Relaxed crystal structures

Tm2Ti2O7 (Fd-3m), relaxed in HSE06:
{"group": "Fd-3m", "origin": 2, "cell": {"a": 9.98}, "sites": [["Tm", "16c", 0, 0, 0], ["Ti", "16d", 0.5, 0.5, 0.5], ["O", "8a", 0.125, 0.125, 0.125], ["O", "48f", 0.4184, 0.125, 0.125]]}

Eu2Hf2O7 (Fd-3m), relaxed in HSE06:
{"group": "Fd-3m", "origin": 2, "cell": {"a": 10.55}, "sites": [["Eu", "16c", 0, 0, 0], ["Hf", "16d", 0.5, 0.5, 0.5], ["O", "8a", 0.125, 0.125, 0.125], ["O", "48f", 0.4143, 0.125, 0.125]]}
